Relaxed structures: CoIn on amorphous HfSiO4

The learned potential PET-MAD made the oxide and the electrode by melting and quenching. DFT then relaxed the atoms toward forces of 0.1 eV/Å.

A periodic stack of oxide and electrode (Co33Hf19In32O76Si19), relaxed in r2SCAN:
179
Lattice="10.5 0 0 0 10.5 0 0 0 27.39" pbc="T T T"
Hf 3.249 7.546 0.057
O 6.248 1.907 0.438
O 0.361 0.473 0.524
O 6.948 6.92 0.534
Si 9.411 1.26 0.604
O 1.566 8.619 0.601
O 4.892 8.832 0.907
Hf 9.042 7.824 1.036
Hf 5.061 0.546 1.292
O 9.936 6.089 1.25
O 5.474 4.449 1.357
O 3.525 6.245 1.453
Si 6.161 7.995 1.506
O 7.408 9.015 1.647
O 3.015 0.473 1.775
O 2.747 3.76 1.972
O 8.198 4.205 1.995
Si 3.997 4.818 2.028
O 8.77 1.433 2.071
Hf 1.279 9.758 2.223
Hf 6.754 2.878 2.356
O 9.813 9.187 2.373
O 4.731 2.171 2.524
Si 9.2 5.345 2.489
O 6.441 0.587 2.789
Hf 2.882 2.084 3.037
O 8.343 6.71 2.959
O 5.836 7.365 2.957
O 2.062 8.341 3.314
Hf 8.174 10.246 3.333
O 4.271 4.979 3.612
O 10.177 4.992 3.704
O 1.263 0.645 3.763
Si 7.132 7.229 3.962
O 6.618 3.541 4.248
O 7.563 8.679 4.461
O 8.805 0.708 4.941
Si 2.23 7.977 4.883
O 3.187 1.559 4.983
Si 3.687 5.368 5.054
O 6.913 6.095 5.064
O 3.506 6.992 5.172
Si 2.007 0.488 5.267
O 2.261 4.638 5.291
O 0.92 7.182 5.431
Si 6.408 4.588 5.462
Hf 0.397 5.265 5.493
O 2.453 9.447 5.58
O 9.707 3.354 5.856
O 4.874 4.782 6.01
O 0.963 0.902 6.425
Hf 9.605 1.425 6.512
O 7.29 4.168 6.761
Si 8.865 4.071 7.122
O 9.654 5.476 7.137
In 4.662 1.008 8.056
O 9.061 2.838 8.178
In 7.811 10.191 8.192
In 10.432 8.382 8.283
In 5.426 8.535 8.268
In 2.021 3.766 8.542
In 3.62 6.234 8.566
In 2.813 9.299 9.436
In 6.002 6.487 10.329
In 8.965 2.493 10.417
In 1.358 6.795 10.365
In 3.724 2.402 10.501
In 8.135 8.422 10.5
In 6.399 0.673 10.648
In 9.101 5.706 10.721
In 0.507 10.302 10.762
Co 3.585 5.149 11.114
In 6.256 3.855 11.274
In 1.06 3.886 11.463
Co 3.785 7.574 11.489
Co 4.183 10.125 11.569
Co 8.692 0.161 11.825
Co 10.249 7.877 12.247
Co 5.809 8.37 12.338
Co 2.177 8.859 12.502
Co 10.146 1.855 12.736
Co 5.063 1.691 12.803
Co 7.49 2.07 12.831
Co 8.967 4.015 12.78
Co 2.105 6.134 12.794
In 2.239 1.117 12.885
Co 5.052 5.987 12.894
Co 8.159 8.801 13.19
In 3.585 3.833 13.486
Co 10.332 5.87 13.5
Co 0.03 9.805 13.511
Co 6.47 10.402 13.475
In 7.61 6.184 13.572
Co 4.264 9.72 13.831
Co 6.277 3.904 13.925
Co 3.595 7.509 13.969
Co 0.624 3.667 14.148
Co 8.663 0.572 14.227
Co 1.173 7.783 14.344
Co 5.939 8.099 14.656
Co 8.863 2.872 14.752
Co 4.209 1.32 14.867
Co 9.391 7.688 14.928
Co 0.277 1.326 14.995
Co 6.518 1.819 15.056
Co 5.231 5.81 15.231
Co 2.243 2.449 15.47
In 2.268 5.455 15.528
Co 7.805 9.339 15.47
In 2.233 9.984 15.511
Co 10.127 9.685 15.829
In 9.816 5.227 16.056
In 4.498 3.464 16.417
In 7.224 4.09 16.455
In 5.538 10.216 16.532
In 7.287 7.081 16.709
In 3.936 7.7 16.732
In 8.458 1.06 16.909
In 0.754 7.679 17.173
In 0.401 2.692 17.383
In 3.16 1.083 18.045
O 7.264 6.834 18.73
Si 6.817 7.281 20.167
O 6.831 8.912 20.382
O 5.35 6.732 20.631
O 2.428 5.484 21.29
O 7.853 6.66 21.293
O 5.288 3.606 21.393
O 4.401 10.272 21.386
Hf 4.365 5.351 21.575
O 9.72 8.581 21.673
O 10.345 6.05 21.776
Hf 6.22 9.81 21.95
O 6.779 1.27 22.01
Si 9.181 7.107 22.033
Si 1.169 5.28 22.278
O 1.965 9.684 22.28
Si 6.176 2.787 22.446
O 0.819 3.733 22.438
Si 3.258 0.131 22.454
O 2.764 1.651 22.613
O 10.386 1.11 22.687
O 7.659 3.387 22.782
Hf 0.169 9.631 23.012
O 6.47 8.309 23.243
Hf 8.563 1.682 23.282
O 4.317 5.587 23.472
O 8.912 7.237 23.723
Hf 1.319 2.387 23.75
O 5.403 2.522 23.846
O 1.477 5.874 23.795
O 4.079 10.28 23.883
Si 7.396 7.67 24.38
O 0.855 8.483 24.553
O 9.687 2.728 24.682
O 7.403 1.03 24.954
O 2.3 3.534 24.984
O 9.751 10.376 24.976
Hf 3.286 5.207 25.086
O 6.968 6.345 25.146
O 1.908 0.671 25.169
Si 3.44 0.048 25.337
Hf 0.246 6.628 25.278
O 7.574 8.869 25.498
Si 8.266 10.311 25.634
Hf 5.826 2.338 25.768
O 9.713 5.059 25.886
Si 9.111 3.578 25.962
O 4.814 4.04 26.036
O 7.452 3.719 26.068
O 3.01 9.19 26.099
O 4.468 0.841 26.327
O 1.963 6.409 26.275
O 4.552 6.529 26.297
Hf 0.891 9.627 26.274
O 9.942 8.066 26.648
Hf 6.195 5.418 26.697
O 8.446 0.183 27.19
O 9.548 2.684 27.25

A periodic stack of oxide and electrode (Co33Hf19In32O76Si19), relaxed in r2SCAN:
179
Lattice="10.5 0 0 0 10.5 0 0 0 27.0657" pbc="T T T"
O 1.651 3.807 0.196
O 5.388 0.164 0.264
O 9.125 0.334 0.254
O 2.013 6.853 0.34
O 2.777 9.789 0.263
O 4.139 4.64 0.364
O 3.622 2.004 0.752
O 7.778 8.114 0.82
Si 3.059 3.566 0.896
Hf 5.992 8.796 0.9
Hf 1.448 8.672 1.096
Hf 8.851 6.603 1.43
O 10.162 2.413 1.455
Si 9.878 0.84 1.585
Hf 5.263 1.452 1.907
O 6.168 3.136 1.856
O 9.818 4.78 1.872
O 0.686 10.48 1.992
O 7.198 5.647 2.057
O 6.62 10.416 2.419
O 3.021 3.719 2.504
O 10.267 7.779 2.455
O 5.038 8.066 2.485
Si 6.709 4.334 2.847
O 8.99 0.835 2.98
O 2.69 9.138 3.049
Hf 9.855 3.404 3.346
O 7.954 3.636 3.606
Si 7.77 10.382 3.564
O 4.5 1.319 3.726
Si 4.013 8.332 3.653
O 8.27 8.854 3.789
O 1.347 2.134 3.875
Si 2.233 3.543 3.876
O 5.545 4.687 3.94
Hf 1.607 0.071 4.018
O 1.05 4.664 3.968
Si 9.768 8.224 3.97
O 3.418 7.042 4.438
O 0.166 9.413 4.573
O 9.735 6.873 4.847
O 4.697 9.261 4.83
O 7.259 0.575 4.917
O 3.297 3.665 5.067
Si 4.813 4.263 5.32
Hf 5.486 1.181 5.44
O 9.878 3.622 5.457
O 2.498 10.25 5.731
Hf 0.158 5.426 5.8
O 5.613 3.045 6.016
Si 3.371 6.646 6.035
Si 3.838 9.497 6.247
O 4.575 5.571 6.26
O 1.926 6.044 6.378
O 3.626 8.028 6.887
O 4.76 0.106 6.958
In 9.434 3.085 7.663
In 8.822 5.875 8.286
In 1.478 3.327 9.227
In 6.825 7.724 9.202
In 8.909 0.898 9.435
In 9.678 8.536 9.705
In 3.273 0.284 9.934
In 3.418 5.493 9.982
In 5.196 3.018 10.169
In 6.219 10.396 10.241
In 2.212 8.046 10.321
In 8.077 4.041 10.602
In 0.069 5.77 10.655
Co 0.807 10.146 11.137
Co 2.801 2.337 11.33
In 5.902 6.153 11.528
Co 7.464 1.785 11.849
In 0.028 2.11 11.789
Co 7.664 8.281 11.777
Co 1.857 4.342 11.911
Co 8.894 10.265 11.901
Co 10.073 8.075 12.287
In 4.412 9.225 12.335
Co 4.142 4.257 12.436
Co 4.792 1.718 12.485
Co 3.41 6.65 12.557
Co 2.355 0.497 12.841
Co 6.473 3.835 12.882
Co 6.724 10.293 12.919
Co 1.869 8.581 12.951
In 8.591 5.973 13.113
Co 1.073 6.325 13.109
Co 8.683 3.205 13.52
Co 0.125 10.14 13.459
Co 0.348 4.116 13.63
Co 6.281 7.803 13.641
Co 2.65 2.725 13.684
Co 8.452 9.013 14.012
Co 8.688 0.924 14.132
Co 6.496 1.825 14.131
Co 2.787 5.071 14.245
Co 5.171 5.747 14.214
Co 0.597 1.732 14.433
Co 4.225 0.744 14.535
Co 4.75 3.366 14.53
In 0.118 7.809 15.046
In 3.574 7.797 14.977
Co 1.95 10.041 15.039
Co 9.78 5.165 15.439
In 6.326 9.767 15.529
In 7.139 4.141 15.575
Co 1.346 3.86 15.67
Co 10.065 10.418 15.818
In 7.495 6.922 15.921
In 9.611 2.71 16.383
In 2.328 1.663 16.556
Co 3.823 9.972 16.597
In 3.889 4.658 16.743
In 5.295 1.939 16.784
In 1.223 5.978 17.165
In 4.974 7.268 17.517
In 8.025 0.779 17.624
In 9.099 8.551 17.601
In 1.662 8.878 17.573
In 5.547 10.044 18.699
O 0.542 0.757 20.062
O 1.292 8.634 20.235
O 10.493 3.426 20.423
O 5.107 2.614 20.746
O 10.167 6.057 20.734
O 7.985 4.409 20.79
Si 0.731 2.108 21.006
Si 0.688 9.933 20.978
O 2.369 2.311 21.062
Si 9.555 4.595 21.118
O 9.8 9.155 21.527
Si 3.881 1.993 21.6
Hf 6.253 3.984 21.669
Hf 0.787 7.319 21.746
O 4.062 0.402 21.877
O 5.017 5.454 21.966
O 2.808 7.808 22.199
O 10.461 1.603 22.353
O 1.538 10.157 22.385
O 9.788 4.478 22.74
O 1.664 5.576 22.66
O 4.126 2.792 23.025
Hf 3.634 6.226 23.119
Hf 3.472 9.528 23.138
Hf 8.858 9.003 23.247
O 7.258 10.209 23.162
O 7.642 7.432 23.412
O 1.489 3.131 23.523
O 6.956 3.669 23.45
Si 0.708 4.505 23.512
O 10.476 7.657 23.656
O 4.933 7.828 23.702
Hf 0.985 1.236 24.046
Si 6.387 7.498 24.431
O 4.963 0.055 24.562
Si 3.817 3.146 24.579
O 9.728 10.327 24.602
Si 6.574 10.365 24.607
O 3.671 4.779 24.662
O 2.416 10.259 24.661
O 2.565 7.06 24.858
O 0.458 4.99 25.042
O 6.214 6.063 25.198
O 2.739 2.122 25.251
Hf 6.691 4.078 25.305
O 6.783 8.866 25.337
O 7.493 0.959 25.429
O 5.15 2.81 25.477
Hf 0.635 7.068 25.542
O 10.207 2.018 25.584
Si 9.092 0.821 25.764
Hf 3.698 0.553 26.199
O 8.252 3.718 26.366
Hf 3.649 6.278 26.427
O 0.247 8.646 26.647
O 9.707 6.102 26.784
O 4.832 7.716 26.819
Hf 10.17 4.023 26.956

A periodic stack of oxide and electrode (Co33Hf19In32O76Si19), relaxed in r2SCAN:
179
Lattice="10.5 0 0 0 10.5 0 0 0 26.4479" pbc="T T T"
O 5.605 9.516 0.107
Hf 1.346 2.181 0.198
O 9.935 2.027 0.503
O 3.302 5.464 0.522
Hf 10.198 6.524 0.65
Si 2.14 9.153 0.786
O 1.162 7.887 0.881
O 8.077 9.88 0.995
O 1.315 0.005 1.381
O 5.32 7.233 1.449
Si 5.072 8.834 1.497
O 8.768 7.314 1.592
O 3.489 9.088 1.698
O 2.29 2.621 1.891
O 7.748 3.056 2.019
O 4.929 3.602 1.97
O 0.262 5.181 1.998
Hf 4.266 5.79 2.153
Si 3.641 2.719 2.695
Si 6.401 3.622 2.722
Hf 8.195 8.854 2.743
O 5.998 9.401 2.701
Si 0.645 0.004 2.956
O 6.431 5.235 3.023
O 4.322 1.35 3.112
O 10.066 9.335 3.112
O 10.415 1.403 3.291
O 3.112 6.701 3.427
Si 0.003 5.219 3.581
O 7.722 0.289 3.894
Hf 8.644 2.012 3.87
O 3.405 3.852 3.871
O 8.912 4.993 3.893
O 1.887 10.278 3.961
O 6.44 2.743 4.072
O 7.632 7.394 4.136
Hf 5.64 0.38 4.214
Si 7.516 5.818 4.236
O 0.564 6.604 4.224
O 0.783 4.002 4.348
Si 2.112 6.808 4.702
O 4.33 9.544 4.773
Si 2.253 4.019 5.063
Si 2.782 9.679 5.163
O 2.231 8.183 5.531
O 6.919 5.114 5.552
O 8.455 2.428 5.726
O 2.466 5.523 5.661
O 5.459 1.361 6.029
O 2.454 2.871 6.137
Hf 6.65 3.245 6.246
O 2.732 0.175 6.446
O 4.872 3.623 7.141
In 6.516 8.693 7.109
Hf 3.822 1.856 7.188
Co 2.078 0.071 8.281
In 10.223 1.727 8.589
In 8.5 4.203 8.613
In 3.218 8.182 8.707
In 5.359 6.221 8.797
In 2.794 4.254 8.883
Co 5.819 3.606 8.977
In 6.6 1.206 9.28
In 0.744 6.551 9.308
In 8.162 7.127 9.307
In 8.871 9.861 9.366
Co 2.038 1.878 9.768
Co 3.691 0.127 9.959
Co 0.351 3.888 10.078
In 5.821 8.983 10.288
Co 4.3 2.322 10.355
Co 3.131 6.226 10.495
In 1.192 9.861 10.646
Co 7.01 4.966 10.752
Co 4.694 4.539 10.919
Co 8.779 3.16 11.078
Co 9.431 5.6 11.087
Co 9.892 7.984 11.198
Co 2.313 3.758 11.423
Co 0.234 1.877 11.529
Co 8.09 0.93 11.584
Co 6.501 2.849 11.603
Co 5.285 6.731 11.656
Co 1.229 5.942 11.917
Co 7.976 9.084 11.943
Co 2.503 1.481 12.085
Co 7.557 6.784 12.109
In 3.197 8.356 12.134
In 5.17 0.584 12.338
Co 0.042 3.978 12.54
Co 4.207 3.1 12.774
Co 3.424 5.482 12.77
Co 8.174 4.481 12.971
Co 5.855 4.908 13.002
Co 5.994 8.628 13.025
In 10.076 10.141 13.07
Co 8.897 2.183 13.291
In 9.89 7.091 13.642
Co 2.042 3.8 13.774
Co 7.378 10.485 13.806
Co 0.677 1.912 13.882
Co 4.712 6.937 14.068
In 6.542 2.689 14.418
In 3.218 1.526 14.722
In 7.304 6.244 14.834
In 2.036 6.529 14.798
In 3.744 9.231 15.072
In 9.917 4.11 15.155
In 4.311 4.513 15.267
Co 6.227 8.609 15.263
In 0.997 9.898 15.577
In 9.078 1.261 15.854
In 8.635 8.875 16.057
In 6.077 0.433 16.382
In 10.28 6.585 16.673
In 1.15 2.373 16.854
In 5.108 7.094 16.922
In 4.123 2.356 17.418
In 4.229 4.96 18.607
O 2.086 5.338 19.417
O 0.807 8.052 19.599
Si 1.151 6.524 20.03
O 6.421 9.775 20.129
O 3.714 0.201 20.157
O 9.114 9.551 20.219
O 10.277 5.708 20.341
O 1.083 10.474 20.552
O 2.205 2.455 20.652
O 7.704 7.375 20.694
Si 0.142 9.153 20.653
O 6.842 4.635 20.848
Si 7.707 8.981 20.794
Si 4.906 9.755 20.795
Si 2.397 0.86 20.886
O 4.476 8.209 20.896
Hf 8.472 5.601 21.228
Hf 1.998 4.307 21.494
O 2.005 6.65 21.471
O 3.876 4.939 21.618
O 0.028 8.432 22.11
O 9.119 3.876 22.242
O 8.459 1.136 22.341
Hf 5.612 4.252 22.345
O 5.065 10.401 22.276
O 7.486 9.198 22.438
Hf 3.997 7.079 22.461
O 2.592 0.75 22.561
O 0.336 2.059 22.744
O 6.327 2.534 22.796
Si 9.253 2.387 22.861
O 0.724 5.21 22.933
O 5.796 6.166 22.99
O 2.625 8.599 23.05
Hf 6.703 0.673 23.205
O 8.459 6.181 23.222
O 2.515 3.302 23.292
Hf 1.104 7.257 23.338
Si 1.764 1.873 23.455
Hf 7.018 7.654 23.652
O 5.079 8.394 23.866
O 2.885 6.255 24.022
Hf 3.708 9.897 24.13
Hf 9.745 4.869 24.246
O 8.972 2.855 24.436
O 4.851 3.995 24.401
O 4.86 1.115 24.519
O 1.697 1.197 24.894
O 7.423 0.186 24.985
O 0.03 6.677 24.985
Hf 2.964 4.631 25.213
Si 4.97 2.571 25.276
O 7.554 8.126 25.439
O 1.077 3.946 25.578
O 2.686 9.396 25.733
O 6.372 2.652 26.066
O 3.547 2.76 26.057
Si 7.213 9.579 26.142
O 8.927 4.864 26.165
Hf 8.331 2.973 26.424

A periodic stack of oxide and electrode (Co33Hf19In32O76Si19), relaxed in r2SCAN:
179
Lattice="10.5 0 0 0 10.5 0 0 0 26.7581" pbc="T T T"
O 2.763 3.265 0.106
Si 9.74 1.736 0.182
O 8.728 6.741 0.327
O 9.622 0.098 0.36
O 5.576 2.588 0.498
O 2.35 10.192 0.519
Hf 3.91 1.524 0.634
O 0.674 4.797 0.743
Si 7.091 2.902 0.87
O 7.379 4.455 1.04
Hf 10.409 6.558 1.18
O 5.643 7.326 1.366
O 8.191 8.905 1.541
O 10.339 2.24 1.621
O 0.395 8.741 1.714
Si 9.517 9.743 1.748
O 5.16 0.347 1.892
O 2.815 5.298 1.917
Si 1.984 9.388 1.897
Hf 7.351 6.188 1.968
Hf 1.666 3.413 2.076
O 3.064 8.236 2.103
O 2.761 1.851 2.206
O 7.389 2.017 2.332
O 9.19 6.193 2.798
Si 6.066 1.124 2.977
O 9.553 0.127 3.096
Hf 4.721 8.078 3.238
O 1.771 10.174 3.321
O 0.072 3.903 3.369
O 6.53 5.078 3.434
Hf 9.38 2.33 3.523
Si 2.684 5.623 3.537
O 6.79 7.66 3.618
O 1.221 6.345 3.732
O 5.276 2.221 3.832
O 6.787 0.059 3.969
O 2.543 4.058 4.054
O 3.938 6.492 4.05
O 4.02 9.431 4.497
Hf 10.073 5.482 4.585
O 8.471 3.79 4.653
Si 2.681 10.3 4.745
O 9.305 8.205 4.801
O 0.218 1.671 4.858
Si 7.107 4.697 4.863
Si 7.74 7.734 4.939
Hf 10.231 10.063 4.994
O 3.02 1.317 5.222
O 7.945 6.122 5.404
Si 7.037 10.415 5.596
Hf 4.877 2.403 5.743
O 1.527 9.722 5.748
O 8.593 0.337 5.807
Hf 1.65 2.994 5.853
O 6.105 4 5.88
O 6.948 8.796 5.893
O 0.535 4.607 6.021
O 5.973 0.855 6.345
O 3.386 3.358 6.728
In 6.504 6.845 8.512
In 0.466 2.326 8.811
In 3.145 3.817 9.013
In 4.213 8.584 9.022
In 8.707 8.675 9.01
In 6.868 4.104 9.418
In 1.706 9.921 9.392
In 8.316 0.989 9.639
In 9.775 5.593 9.554
In 5.459 1.076 9.79
In 2.122 6.304 9.962
Co 9.114 3.231 10.586
Co 4.778 3.379 11.016
In 4.995 5.974 10.995
Co 0.287 0.863 11.21
In 2.808 1.66 11.174
In 0.176 8.164 11.169
In 7.105 7.85 11.442
Co 8.801 9.818 11.594
Co 7.047 2.67 11.675
In 0.87 3.793 11.655
In 4.504 9.529 11.846
Co 6.834 0.29 12.176
Co 2.571 7.692 12.222
In 8.437 5.154 12.32
Co 9.011 1.647 12.459
Co 2.972 5.239 12.512
Co 1.937 10.02 12.54
Co 5.08 1.752 12.72
Co 0.679 6.169 12.86
Co 5.712 4.096 13.136
Co 4.444 6.994 13.344
Co 9.083 7.821 13.347
Co 10.28 10.183 13.31
Co 1.062 1.789 13.532
Co 3.291 3.153 13.472
Co 6.519 6.226 13.783
Co 6.139 8.562 13.814
Co 3.306 0.802 13.978
Co 7.289 1.912 14.011
Co 9.821 3.4 13.965
Co 0.946 8.247 13.986
Co 8.035 9.986 14.003
Co 3.3 8.935 14.3
Co 5.564 0.17 14.38
Co 1.512 4.354 14.437
Co 2.432 6.544 14.596
Co 4.194 5.023 14.704
Co 9.55 1.271 14.843
Co 1.342 10.409 15.117
In 7.537 4.249 15.25
In 10.1 6.168 15.353
In 5.13 2.55 15.537
Co 9.78 9.172 15.458
In 7.658 7.695 15.829
In 4.738 7.37 16.01
In 2.122 2.268 16.083
In 7.363 0.383 16.419
In 4.012 10.311 16.599
In 9.983 3.505 16.778
In 1.655 8.346 16.765
In 2.058 5.468 17.07
In 10.222 0.589 17.431
In 6.278 5.4 17.612
In 3.925 3.613 18.096
O 9.629 7.932 19.547
O 7.35 9.374 20.14
O 5.776 0.933 20.247
O 3.901 2.785 20.281
Si 8.835 8.988 20.526
Si 10.218 7.076 20.84
O 10.065 5.509 20.9
Si 5.247 2.248 21.03
Si 6.189 10.086 21.038
O 0.845 2.913 21.051
O 9.769 10.127 21.135
O 4.958 9.026 21.185
O 6.386 3.345 21.337
O 0.98 7.821 21.469
O 2.212 0.305 21.678
Hf 2.521 2.239 21.768
O 8.871 7.756 21.763
O 2.326 4.781 22.17
Hf 0.313 4.294 22.296
Hf 0.81 9.689 22.317
O 4.593 1.853 22.511
O 3.737 7.058 22.504
O 6.681 10.461 22.532
Si 4.844 8.236 22.602
O 6.289 7.621 22.965
Si 3.343 5.606 23.086
Hf 6.367 3.89 23.241
O 9.771 3.014 23.459
O 4.633 4.784 23.528
O 7.802 5.159 23.53
Hf 8.085 7.068 23.529
O 1.766 2.641 23.64
O 10.433 6.239 23.734
O 4.319 9.335 23.729
O 0.297 0.431 23.815
Si 0.339 2.009 24.147
O 1.541 8.497 24.15
Hf 5.704 0.649 24.151
O 6.515 2.392 24.427
O 2.436 5.923 24.49
Si 1.078 6.969 24.581
O 8.92 8.38 24.763
Hf 2.991 9.489 25.318
O 3.953 0.738 25.451
O 6.676 10.196 25.59
O 6.491 7.31 25.69
O 0.254 2.113 25.78
O 1.117 6.978 26.228
O 3.98 8.124 26.191
Hf 7.774 8.758 26.253
O 4.516 5.613 26.449
Hf 2.609 5.172 26.568
Si 5.151 7.073 26.56
O 8.26 2.291 26.684

A periodic stack of oxide and electrode (Co33Hf19In32O76Si19), relaxed in r2SCAN:
179
Lattice="10.5 0 0 0 10.5 0 0 0 27.865" pbc="T T T"
O 3.928 0.216 0.115
Hf 8.461 5.473 0.144
O 1.783 8.966 0.076
O 10.273 2.116 0.356
O 4.578 7.675 0.485
O 9.625 9.737 1.026
Si 5.848 3.171 1.136
O 7.024 4.299 1.108
O 4.365 3.919 1.213
Hf 0.958 5.925 1.465
O 3.068 5.889 1.724
Si 1.805 9.079 1.694
O 9.739 4.917 1.812
Hf 10.052 1.033 1.897
O 7.883 6.808 1.874
Si 4.707 8.259 2.057
Hf 7.958 8.859 2.073
O 1.714 3.819 2.206
O 0.839 7.856 2.199
O 6.018 9.182 2.207
Si 3.236 4.376 2.341
O 3.305 9.02 2.273
O 1.27 10.491 2.339
O 6.074 2.34 2.489
O 8.169 0.709 2.67
O 4.819 7.128 3.189
Hf 7.864 5.252 3.269
Si 7.345 1.92 3.433
O 8.357 3.229 3.494
O 0.246 1.899 3.624
O 1.167 5.842 3.558
O 9.034 8.492 3.688
Hf 0.244 4.019 3.795
O 3.847 4.166 3.804
Hf 0.075 7.442 4.316
Hf 1.65 0.583 4.381
O 3.523 1.019 4.403
O 9.411 5.581 4.439
O 1.648 8.977 4.529
O 6.551 5.494 4.646
O 6.691 1.495 4.83
Hf 4.976 6.58 5.042
O 1.622 3.64 5.184
Si 3.16 4.136 5.348
Hf 4.904 1.431 5.701
O 3.406 5.661 5.8
O 1.131 0.133 6.244
O 4.078 3.13 6.207
O 5.192 8.129 6.162
Si 1.446 9.028 6.221
O 0.292 7.897 6.256
O 4.666 0.048 7.014
O 2.777 8.669 7.026
Si 4.373 8.973 7.314
O 4.743 8.499 8.781
In 7.283 0.316 9.048
In 4.229 6.281 9.185
In 1.553 5.188 9.268
In 9.169 5.524 9.392
In 7.43 3.18 9.602
In 8.263 8.256 9.791
In 4.403 3.285 10.001
In 10.257 0.487 10.059
Co 5.638 8.864 10.645
In 3.351 0.265 10.68
Co 9.996 3.16 10.734
Co 0.196 7.634 10.73
In 6.441 6.004 10.854
Co 5.807 1.32 11.047
In 2.851 7.397 11.464
In 1.945 3.079 11.589
Co 0.323 5.372 11.686
Co 1.274 9.556 11.677
Co 7.349 10.258 11.797
Co 8.431 4.424 11.923
Co 8.336 1.938 11.95
Co 8.952 6.715 12.1
Co 9.45 9.196 12.132
Co 6.302 3.465 12.235
Co 7.091 8.125 12.442
Co 0.113 1.278 12.561
Co 4.915 9.942 12.707
Co 4.259 2.219 12.757
In 4.073 4.942 12.899
Co 0.718 7.511 13.044
Co 2.387 0.846 13.148
Co 10.24 3.51 13.129
Co 4.941 7.563 13.125
Co 6.409 1.347 13.322
Co 2.765 9.132 13.573
Co 1.444 5.291 13.716
Co 8.717 0.351 13.827
In 6.951 5.705 13.886
Co 0.455 9.877 13.874
Co 8.06 3.086 14.067
Co 2.957 6.937 14.325
Co 6.706 9.626 14.254
In 8.894 7.964 14.488
Co 5.628 3.323 14.563
Co 4.386 0.815 14.666
In 2.386 3.004 14.728
In 9.755 5.114 15.193
Co 1.122 8.072 15.313
In 10.077 1.927 15.511
In 4.581 8.682 15.577
In 2.141 0.016 15.874
In 6.967 1.34 15.947
In 4.687 5.638 15.997
Co 10.022 9.839 16.008
Co 7.828 9.478 16.357
In 1.835 5.853 16.566
In 7.32 4.181 16.719
In 4.442 2.74 16.919
In 6.91 7.182 17.081
In 9.925 7.75 17.499
In 1.42 3.193 17.672
In 5.762 10.004 17.943
In 0.066 0.453 18.303
In 9.623 4.986 18.38
In 3.182 0.659 18.498
O 10.178 8.886 20.791
O 5.482 5.197 20.966
O 8.239 6.884 21.095
O 2.247 0.663 21.359
Hf 0.352 0.128 21.483
Si 9.586 7.636 21.605
O 4.178 2.424 21.822
O 0.235 6.519 21.813
O 9.633 1.607 21.863
O 8.04 3.789 21.904
O 2.396 5.133 21.986
Hf 7.143 5.507 22.018
Hf 4.158 4.355 22.085
Si 3.399 1.117 22.383
Si 9.3 3.016 22.546
O 0.114 3.944 22.527
Si 0.934 5.33 22.623
O 4.427 10.41 22.716
O 9.24 8.29 23.079
O 6.603 8.361 23.389
O 0.686 10.093 23.393
O 5.511 5.101 23.511
O 2.72 1.52 23.823
O 7.936 6.131 23.818
O 7.098 0.776 23.91
Si 7.992 7.721 23.896
O 8.881 2.746 24.146
Hf 5.684 9.959 24.1
O 1.062 5.699 24.208
O 3.66 3.804 24.342
Si 7.519 2.041 24.805
O 6.263 3.072 24.932
Si 5.185 4.268 24.871
Si 0.975 9.769 24.91
Si 2.685 2.611 24.991
O 2.538 9.761 25.328
O 1.173 2.951 25.353
O 0.442 8.264 25.45
O 8.171 8.293 25.48
O 5.048 0.426 25.762
O 5.535 8.487 25.946
O 0.006 0.103 25.994
Hf 1.04 6.392 25.985
O 8.136 1.689 26.243
O 2.943 7.118 26.246
Hf 9.973 2.522 26.32
O 4.939 4.944 26.297
O 3.43 2.325 26.409
Si 6.926 7.98 26.587
O 9.462 4.413 26.687
Hf 3.629 9.117 26.815
Si 4.563 1.331 27.006
O 7.067 6.442 26.974
Hf 9.707 8.979 27.033
O 1.819 5.264 27.51
Hf 3.795 5.884 27.595
O 10.104 6.938 27.59
O 5.726 2.21 27.723
O 7.673 8.862 27.746
